Relaxed structures: Fm-3m RbI(100) on P63mc ZnO(10-10)

3 cells of RbI(100) on 5 of ZnO(10-10), with [011] along [0001]; the film is strained by +4.1% and +0.6% in the plane and −0.2% along its normal. The learned potential PET-MAD placed the film on the substrate, for up to three pairs of terminations. DFT then relaxed up to 6 Å on each side of the interface, with the rest of the substrate held and the rest of the film rigid, and the same atoms of each slab alone.

The interface (15 I, 80 O, 15 Rb and 80 Zn atoms), relaxed in r2SCAN+rVV10:
190
Lattice="0 5.2019 0 -16.1602 0 0 0 0 51.2" pbc="T T F"
O -14.547 3.217 6.772
O -11.315 3.217 6.772
O -8.083 3.217 6.772
O -4.851 3.217 6.772
O -1.619 3.217 6.772
Zn -14.551 5.027 7.096
Zn -11.319 5.027 7.096
Zn -8.087 5.027 7.096
Zn -4.855 5.027 7.096
Zn -1.623 5.027 7.096
Zn -12.931 2.608 7.574
Zn -9.699 2.608 7.574
Zn -6.467 2.608 7.574
Zn -3.235 2.608 7.574
Zn -0.003 2.608 7.574
O -12.935 0.644 7.701
O -9.703 0.644 7.701
O -6.471 0.644 7.701
O -3.239 0.644 7.701
O -0.007 0.644 7.701
O -12.929 3.235 9.531
O -9.697 3.235 9.531
O -6.465 3.235 9.531
O -3.233 3.235 9.531
O -0.001 3.235 9.531
Zn -12.93 5.194 9.603
Zn -9.698 5.194 9.603
Zn -6.465 5.194 9.603
Zn -3.233 5.194 9.603
Zn -0.002 5.194 9.603
Zn -14.545 2.624 10.448
Zn -11.313 2.624 10.448
Zn -8.081 2.624 10.448
Zn -4.849 2.624 10.448
Zn -1.617 2.624 10.448
O -14.545 0.644 10.48
O -11.313 0.644 10.48
O -8.081 0.644 10.48
O -4.849 0.644 10.48
O -1.617 0.644 10.48
Zn -14.544 0.002 12.334
Zn -11.312 0.002 12.334
Zn -8.08 0.002 12.334
Zn -4.848 0.002 12.334
Zn -1.616 0.002 12.334
O -14.544 3.228 12.334
O -11.312 3.228 12.334
O -8.08 3.228 12.334
O -4.848 3.228 12.334
O -1.616 3.228 12.334
O -12.928 0.627 13.267
O -9.696 0.627 13.267
O -6.464 0.627 13.267
O -3.232 0.627 13.267
O 0 0.627 13.267
Zn -12.928 2.603 13.267
Zn -9.696 2.603 13.267
Zn -6.464 2.603 13.267
Zn -3.232 2.603 13.267
Zn 0 2.603 13.267
Zn -12.928 0.002 15.133
Zn -9.696 0.002 15.133
Zn -6.464 0.002 15.133
Zn -3.232 0.002 15.133
Zn 0 0.002 15.133
O -12.928 3.228 15.133
O -9.696 3.228 15.133
O -6.464 3.228 15.133
O -3.232 3.228 15.133
O 0 3.228 15.133
O -14.544 0.627 16.066
O -11.312 0.627 16.066
O -8.08 0.627 16.066
O -4.848 0.627 16.066
O -1.616 0.627 16.066
Zn -14.544 2.603 16.066
Zn -11.312 2.603 16.066
Zn -8.08 2.603 16.066
Zn -4.848 2.603 16.066
Zn -1.616 2.603 16.066
Zn -14.544 0.002 17.932
Zn -11.312 0.002 17.932
Zn -8.08 0.002 17.932
Zn -4.848 0.002 17.932
Zn -1.616 0.002 17.932
O -14.544 3.228 17.932
O -11.312 3.228 17.932
O -8.08 3.228 17.932
O -4.848 3.228 17.932
O -1.616 3.228 17.932
O -12.928 0.627 18.865
O -9.696 0.627 18.865
O -6.464 0.627 18.865
O -3.232 0.627 18.865
O 0 0.627 18.865
Zn -12.928 2.603 18.865
Zn -9.696 2.603 18.865
Zn -6.464 2.603 18.865
Zn -3.232 2.603 18.865
Zn 0 2.603 18.865
Zn -12.928 0.002 20.731
Zn -9.696 0.002 20.731
Zn -6.464 0.002 20.731
Zn -3.232 0.002 20.731
Zn 0 0.002 20.731
O -12.928 3.228 20.731
O -9.696 3.228 20.731
O -6.464 3.228 20.731
O -3.232 3.228 20.731
O 0 3.228 20.731
O -14.544 0.627 21.664
O -11.312 0.627 21.664
O -8.08 0.627 21.664
O -4.848 0.627 21.664
O -1.616 0.627 21.664
Zn -14.544 2.603 21.664
Zn -11.312 2.603 21.664
Zn -8.08 2.603 21.664
Zn -4.848 2.603 21.664
Zn -1.616 2.603 21.664
Zn -14.546 0.009 23.533
Zn -11.309 0.009 23.533
Zn -8.088 0.007 23.54
Zn -4.846 0.013 23.532
Zn -1.609 0.007 23.542
O -14.511 3.234 23.526
O -11.345 3.235 23.525
O -8.07 3.228 23.529
O -4.849 3.238 23.522
O -1.621 3.228 23.53
O -12.928 0.631 24.438
O -6.465 0.625 24.448
Zn -16.132 2.584 24.38
Zn -9.72 2.584 24.375
Zn -6.448 2.59 24.432
Zn -3.248 2.589 24.425
O -16.156 0.623 24.465
O -9.699 0.624 24.462
O -3.231 0.624 24.454
Zn -12.927 2.596 24.502
O -9.721 3.243 26.243
O -16.131 3.239 26.254
O -6.444 3.217 26.337
O -3.253 3.219 26.327
Zn -12.928 5.199 26.314
Zn -6.436 5.2 26.347
Zn -16.116 0.008 26.399
Zn -9.734 0.011 26.398
O -12.925 3.208 26.415
Zn -3.266 5.201 26.362
Zn -1.589 2.447 26.852
Zn -8.113 2.452 26.872
O -14.502 0.603 27.245
O -11.351 0.606 27.239
O -8.073 0.613 27.201
O -4.856 0.593 27.247
O -1.62 0.613 27.202
Zn -14.58 2.495 27.179
Zn -11.267 2.497 27.166
Zn -4.845 2.487 27.213
Rb -12.881 0.306 29.625
I -10.17 2.977 29.737
Rb -7.377 0.318 29.786
Rb -2.144 0.324 29.824
I -15.564 2.979 29.77
I -4.764 2.997 29.903
I -12.864 0.296 33.395
I -7.483 0.297 33.446
Rb -15.532 2.893 33.44
Rb -10.195 2.894 33.422
I -2.085 0.296 33.464
Rb -4.787 2.892 33.507
Rb -12.856 0.282 37.083
Rb -7.469 0.282 37.083
Rb -2.082 0.282 37.083
I -15.549 2.883 37.083
I -10.162 2.883 37.083
I -4.776 2.883 37.083
I -12.862 0.283 40.734
I -7.475 0.283 40.734
I -2.088 0.283 40.734
Rb -15.538 2.893 40.74
Rb -10.151 2.893 40.74
Rb -4.765 2.893 40.74
Rb -12.855 0.286 44.367
Rb -7.468 0.286 44.367
Rb -2.081 0.286 44.367
I -15.55 2.887 44.399
I -10.163 2.887 44.399
I -4.776 2.887 44.399

The strained slab of Fm-3m RbI(100) alone (15 I and 15 Rb atoms), relaxed in r2SCAN+rVV10:
30
Lattice="0 5.2019 0 -16.1602 0 0 0 0 28" pbc="T T F"
Rb -12.831 0.328 6.728
Rb -2.046 0.338 6.723
Rb -7.441 0.35 6.726
I -15.525 2.934 6.676
I -4.748 2.948 6.68
I -10.142 2.956 6.682
Rb -15.546 2.887 10.349
Rb -10.159 2.911 10.348
Rb -4.773 2.892 10.348
I -12.853 0.298 10.356
I -7.469 0.299 10.359
I -2.082 0.296 10.356
Rb -12.851 0.276 14.008
Rb -7.465 0.276 14.008
Rb -2.078 0.276 14.008
I -15.545 2.877 14.008
I -10.158 2.877 14.008
I -4.771 2.877 14.008
I -12.857 0.278 17.658
I -7.471 0.278 17.658
I -2.084 0.278 17.658
Rb -15.534 2.887 17.665
Rb -10.147 2.887 17.665
Rb -4.76 2.887 17.665
Rb -12.85 0.281 21.292
Rb -7.463 0.281 21.292
Rb -2.077 0.281 21.292
I -15.545 2.881 21.324
I -10.159 2.881 21.324
I -4.772 2.881 21.324
